Relaxed crystal structures

V2AlAs3 (I4/mmm), relaxed in r2SCAN+rVV10:
{"group": "I4/mmm", "cell": {"a": 3.634, "c": 15.658}, "sites": [["V", "4e", 0, 0, 0.3199], ["Al", "2a", 0, 0, 0], ["As", "2b", 0, 0, 0.5], ["As", "4e", 0, 0, 0.162]]}

V2AlAs3 (P63/mcm), relaxed in r2SCAN+rVV10:
{"group": "P6_3/mcm", "cell": {"a": 6.457, "c": 5.694}, "sites": [["Al", "2b", 0, 0, 0], ["V", "4d", "1/3", "2/3", 0], ["As", "6g", 0.3331, 0, 0.25]]}

V2AlAs3 (P63mc), relaxed in r2SCAN+rVV10:
{"group": "P6_3mc", "cell": {"a": 3.67, "c": 19.181}, "sites": [["As", "2b", "1/3", "2/3", 0], ["V", "2a", 0, 0, 0.0728], ["As", "2b", "1/3", "2/3", 0.6499], ["V", "2a", 0, 0, 0.2267], ["As", "2b", "1/3", "2/3", 0.3135], ["Al", "2b", "1/3", "2/3", 0.8761]]}

V2AlAs3 (P3m1), relaxed in r2SCAN+rVV10:
{"group": "P3m1", "cell": {"a": 3.76, "c": 18.313}, "sites": [["As", "1b", "1/3", "2/3", 0], ["V", "1a", 0, 0, 0.0732], ["As", "1c", "2/3", "1/3", 0.1525], ["V", "1a", 0, 0, 0.2279], ["As", "1b", "1/3", "2/3", 0.3031], ["V", "1a", 0, 0, 0.3785], ["As", "1c", "2/3", "1/3", 0.4548], ["V", "1a", 0, 0, 0.5297], ["As", "1b", "1/3", "2/3", 0.624], ["Al", "1c", "2/3", "1/3", 0.6841], ["As", "1c", "2/3", "1/3", 0.8157], ["Al", "1b", "1/3", "2/3", 0.8689]]}

V2AlAs3 (P3), relaxed in r2SCAN+rVV10:
{"group": "P3", "cell": {"a": 7.003, "c": 31.794}, "sites": [["As", "3d", 0.7721, 0.6716, 0], ["V", "1a", 0, 0, 0.0462], ["V", "3d", 0.5648, 0.0385, 0.0482], ["As", "1c", "2/3", "1/3", 0.0999], ["As", "3d", 0.1545, 0.3403, 0.094], ["V", "1a", 0, 0, 0.1433], ["V", "3d", 0.5003, -0.0124, 0.1449], ["As", "1b", "1/3", "2/3", 0.1946], ["As", "3d", 0.8315, 0.6675, 0.1924], ["V", "1a", 0, 0, 0.2409], ["V", "3d", 0.503, 0.0041, 0.2411], ["As", "1c", "2/3", "1/3", 0.2899], ["As", "3d", 0.1664, 0.3332, 0.2895], ["V", "1a", 0, 0, 0.3378], ["V", "3d", 0.5, 0.0002, 0.3378], ["As", "1b", "1/3", "2/3", 0.3856], ["As", "3d", 0.8342, 0.6668, 0.3863], ["V", "1a", 0, 0, 0.4349], ["V", "3d", 0.4945, -0.0053, 0.4346], ["As", "1c", "2/3", "1/3", 0.4805], ["As", "3d", 0.1727, 0.3337, 0.4833], ["V", "1a", 0, 0, 0.5317], ["V", "3d", 0.493, 0.016, 0.531], ["As", "1b", "1/3", "2/3", 0.5803], ["As", "3d", 0.8661, 0.6636, 0.582], ["Al", "3d", 0.1203, 0.3363, 0.621], ["As", "3d", 0.0138, 0.3369, 0.6948], ["Al", "1a", 0, 0, 0.723], ["Al", "1b", "1/3", "2/3", 0.7237], ["Al", "1c", "2/3", "1/3", 0.715], ["As", "1a", 0, 0, 0.7994], ["As", "1b", "1/3", "2/3", 0.799], ["As", "1c", "2/3", "1/3", 0.794], ["Al", "3d", 0.6641, 0.0016, 0.8231], ["As", "3d", 0.659, -0.0057, 0.9], ["Al", "3d", 0.6771, 0.6675, 0.9259]]}

V2AlAs3 (Amm2), relaxed in r2SCAN+rVV10:
{"group": "Amm2", "cell": {"a": 3.654, "b": 130.773, "c": 6.007}, "sites": [["As", "2a", 0, 0, 0.715], ["Al", "2b", 0.5, 0, 0.4532], ["As", "4e", 0.5, 0.0152, 0.2145], ["Al", "4d", 0, 0.0153, 0.9529], ["As", "4d", 0, 0.0306, 0.7151], ["Al", "4e", 0.5, 0.0303, 0.4532], ["As", "4e", 0.5, 0.0454, 0.2141], ["Al", "4d", 0, 0.0459, 0.9526], ["As", "4d", 0, 0.0613, 0.7155], ["Al", "4e", 0.5, 0.0605, 0.4533], ["As", "4e", 0.5, 0.0755, 0.2136], ["Al", "4d", 0, 0.0768, 0.9525], ["As", "4d", 0, 0.0928, 0.728], ["Al", "4e", 0.5, 0.09, 0.4686], ["As", "4e", 0.5, 0.1038, 0.2033], ["V", "4d", 0, 0.1105, -0.0502], ["V", "4d", 0, 0.1115, 0.4516], ["As", "4e", 0.5, 0.1183, 0.7045], ["As", "4d", 0, 0.1267, 0.1976], ["V", "4e", 0.5, 0.1343, -0.0485], ["V", "4e", 0.5, 0.134, 0.4516], ["As", "4d", 0, 0.1416, 0.6996], ["As", "4e", 0.5, 0.1499, 0.2034], ["V", "4d", 0, 0.1573, -0.048], ["V", "4d", 0, 0.1574, 0.452], ["As", "4e", 0.5, 0.1648, 0.7024], ["As", "4d", 0, 0.1731, 0.2007], ["V", "4e", 0.5, 0.1806, -0.0485], ["V", "4e", 0.5, 0.1805, 0.4515], ["As", "4d", 0, 0.188, 0.7012], ["As", "4e", 0.5, 0.1962, 0.202], ["V", "4d", 0, 0.2037, -0.0484], ["V", "4d", 0, 0.2037, 0.4517], ["As", "4e", 0.5, 0.2111, 0.7018], ["As", "4d", 0, 0.2194, 0.2014], ["V", "4e", 0.5, 0.2268, -0.0484], ["V", "4e", 0.5, 0.2268, 0.4516], ["As", "4d", 0, 0.2343, 0.7015], ["As", "4e", 0.5, 0.2426, 0.2017], ["V", "4d", 0, 0.25, -0.0484]]}

V2AlAs3 (C2), relaxed in r2SCAN+rVV10:
{"group": "C2", "cell": {"a": 129.492, "b": 6.004, "c": 3.706, "beta": 90.98}, "sites": [["V", "4c", 0.1112, 0, 0.5665], ["V", "4c", 0.112, 0.5022, 0.5641], ["V", "4c", 0.1345, 0.4987, 0.0553], ["V", "4c", 0.1346, 0.9989, 0.0554], ["V", "4c", 0.1577, 0.4992, 0.5458], ["V", "4c", 0.1576, 0.9991, 0.5459], ["V", "4c", 0.1807, 0.4994, 0.0351], ["V", "4c", 0.1807, 0.9993, 0.0351], ["V", "4c", 0.2038, 0.4994, 0.5234], ["V", "4c", 0.2038, 0.9994, 0.5234], ["V", "4c", 0.2269, 0.4994, 0.0117], ["V", "4c", 0.2269, 0.9994, 0.0117], ["V", "4c", 0.25, 0.4994, 0.5], ["Al", "2a", 0, 0.491, 0], ["Al", "4c", 0.0154, 0.9913, 0.5092], ["Al", "4c", 0.0306, 0.491, 0.0183], ["Al", "4c", 0.0462, 0.9915, 0.5277], ["Al", "4c", 0.061, 0.4909, 0.0368], ["Al", "4c", 0.0773, 0.9916, 0.546], ["Al", "4c", 0.0908, 0.4784, 0.0562], ["As", "2b", 0, 0.2316, 0.5], ["As", "4c", 0.0153, 0.732, 0.0092], ["As", "4c", 0.0308, 0.2316, 0.5185], ["As", "4c", 0.0458, 0.7325, 0.0275], ["As", "4c", 0.0617, 0.2313, 0.5372], ["As", "4c", 0.0762, 0.7332, 0.0454], ["As", "4c", 0.0934, 0.22, 0.5573], ["As", "4c", 0.1046, 0.7484, 0.0653], ["As", "4c", 0.1188, 0.2478, 0.066], ["As", "4c", 0.1273, 0.751, 0.5559], ["As", "4c", 0.142, 0.2499, 0.5529], ["As", "4c", 0.1502, 0.7487, 0.0482], ["As", "4c", 0.165, 0.2492, 0.0437], ["As", "4c", 0.1733, 0.7495, 0.5373], ["As", "4c", 0.1881, 0.2494, 0.5327], ["As", "4c", 0.1964, 0.7493, 0.0257], ["As", "4c", 0.2112, 0.2494, 0.021], ["As", "4c", 0.2195, 0.7494, 0.514], ["As", "4c", 0.2343, 0.2494, 0.5094], ["As", "4c", 0.2426, 0.7494, 0.0023]]}

V2AlAs3 (Amm2), relaxed in r2SCAN+rVV10:
{"group": "Amm2", "cell": {"a": 3.927, "b": 30.173, "c": 5.626}, "sites": [["As", "2b", 0.5, 0, 0.214], ["Al", "2a", 0, 0, 0.9597], ["As", "4d", 0, 0.0715, 0.7331], ["Al", "4e", 0.5, 0.0635, 0.4782], ["As", "4e", 0.5, 0.1223, 0.1899], ["V", "4d", 0, 0.1501, 0.9526], ["V", "4d", 0, 0.1507, 0.4495], ["As", "4e", 0.5, 0.1786, 0.6944], ["As", "4d", 0, 0.2212, 0.2016], ["V", "4e", 0.5, 0.2489, 0.95]]}

V2AlAs3 (P21), relaxed in r2SCAN+rVV10:
{"group": "P2_1", "cell": {"a": 3.706, "b": 6.004, "c": 59.769, "beta": 90.97}, "sites": [["V", "2a", 0.1892, 0, 0.2758], ["V", "2a", 0.1916, 0.4978, 0.274], ["V", "2a", 0.2099, 0.001, 0.1751], ["V", "2a", 0.21, 0.5008, 0.1751], ["V", "2a", 0.2325, 0.0006, 0.075], ["V", "2a", 0.2325, 0.5006, 0.075], ["V", "2a", 0.2558, 0.0006, 0.975], ["V", "2a", 0.2558, 0.5006, 0.975], ["V", "2a", 0.2792, 0.0006, 0.8749], ["V", "2a", 0.2792, 0.5007, 0.875], ["V", "2a", 0.2995, 0.0013, 0.7747], ["V", "2a", 0.2995, 0.5011, 0.7749], ["Al", "2a", 0.2092, 0.0082, 0.3491], ["Al", "2a", 0.2271, 0.0083, 0.4164], ["Al", "2a", 0.2454, 0.0086, 0.4831], ["Al", "2a", 0.2635, 0.0087, 0.5495], ["Al", "2a", 0.2816, 0.0088, 0.6155], ["Al", "2a", 0.3006, 0.0214, 0.6801], ["As", "2a", 0.1983, 0.7798, 0.3142], ["As", "2a", 0.1999, 0.249, 0.2409], ["As", "2a", 0.203, 0.7501, 0.2091], ["As", "2a", 0.2185, 0.2505, 0.1411], ["As", "2a", 0.2179, 0.7685, 0.3829], ["As", "2a", 0.2232, 0.7506, 0.109], ["As", "2a", 0.2363, 0.7681, 0.4498], ["As", "2a", 0.2419, 0.2506, 0.0411], ["As", "2a", 0.2466, 0.7506, 0.009], ["As", "2a", 0.2545, 0.7678, 0.5163], ["As", "2a", 0.265, 0.2506, 0.941], ["As", "2a", 0.2698, 0.7507, 0.9089], ["As", "2a", 0.2726, 0.7673, 0.5826], ["As", "2a", 0.2878, 0.2508, 0.841], ["As", "2a", 0.2902, 0.7666, 0.6483], ["As", "2a", 0.2924, 0.7513, 0.8089], ["As", "2a", 0.3103, 0.2522, 0.7407], ["As", "2a", 0.3096, 0.7516, 0.7101]]}

V2AlAs3 (Cm), relaxed in r2SCAN+rVV10:
{"group": "Cm", "cell": {"a": 8.736, "b": 3.352, "c": 6.912, "beta": 112.33}, "sites": [["V", "2a", 0.8444, 0, 0.3044], ["V", "2a", 0.1765, 0, 0.6264], ["As", "2a", 0.5659, 0, 0.3148], ["As", "2a", 0.4581, 0, 0.6254], ["As", "2a", 0.1838, 0, 0.0151], ["Al", "2a", 0.8738, 0, 0.9238]]}

V2AlAs3 (P63/mmc), relaxed in r2SCAN+rVV10:
{"group": "P6_3/mmc", "cell": {"a": 3.545, "c": 18.679}, "sites": [["Al", "2a", 0, 0, 0], ["As", "4f", "1/3", "2/3", 0.084], ["V", "4f", "1/3", "2/3", 0.6687], ["As", "2b", 0, 0, 0.25]]}

AlAs (P63/mmc), no spin, relaxed in r2SCAN+rVV10:
{"group": "P6_3/mmc", "cell": {"a": 3.751, "c": 5.894}, "sites": [["Al", "2a", 0, 0, 0], ["As", "2c", "1/3", "2/3", 0.25]]}

V2AlAs3 (P21), relaxed in r2SCAN+rVV10:
{"group": "P2_1", "cell": {"a": 3.675, "b": 5.993, "c": 39.531, "beta": 93.72}, "sites": [["V", "2a", 0, -0.0017, 0.0001], ["V", "2a", 0.0606, 0.4984, 0.1518], ["V", "2a", 0.06, -0.0016, 0.1526], ["V", "2a", 0.1139, 0.5083, 0.3073], ["V", "2a", 0.4041, 0, 0.7708], ["V", "2a", 0.4087, 0.5003, 0.7729], ["V", "2a", 0.4711, -0.0016, 0.9238], ["V", "2a", 0.4713, 0.4984, 0.9241], ["Al", "2a", 0.1174, 0.9907, 0.3037], ["Al", "2a", 0.195, 0.5341, 0.4213], ["Al", "2a", 0.2663, 0.5354, 0.5231], ["Al", "2a", 0.3349, 0.5445, 0.6217], ["As", "2a", 0.0182, 0.2489, 0.0515], ["As", "2a", 0.0397, 0.7495, 0.1006], ["As", "2a", 0.0807, 0.2512, 0.2036], ["As", "2a", 0.1037, 0.7473, 0.2519], ["As", "2a", 0.1592, 0.3043, 0.3688], ["As", "2a", 0.2308, 0.2964, 0.4726], ["As", "2a", 0.3009, 0.2945, 0.573], ["As", "2a", 0.3655, 0.2684, 0.6668], ["As", "2a", 0.3946, 0.7475, 0.7192], ["As", "2a", 0.4293, 0.2455, 0.8236], ["As", "2a", 0.4508, 0.747, 0.8725], ["As", "2a", 0.4893, 0.2479, 0.9754]]}
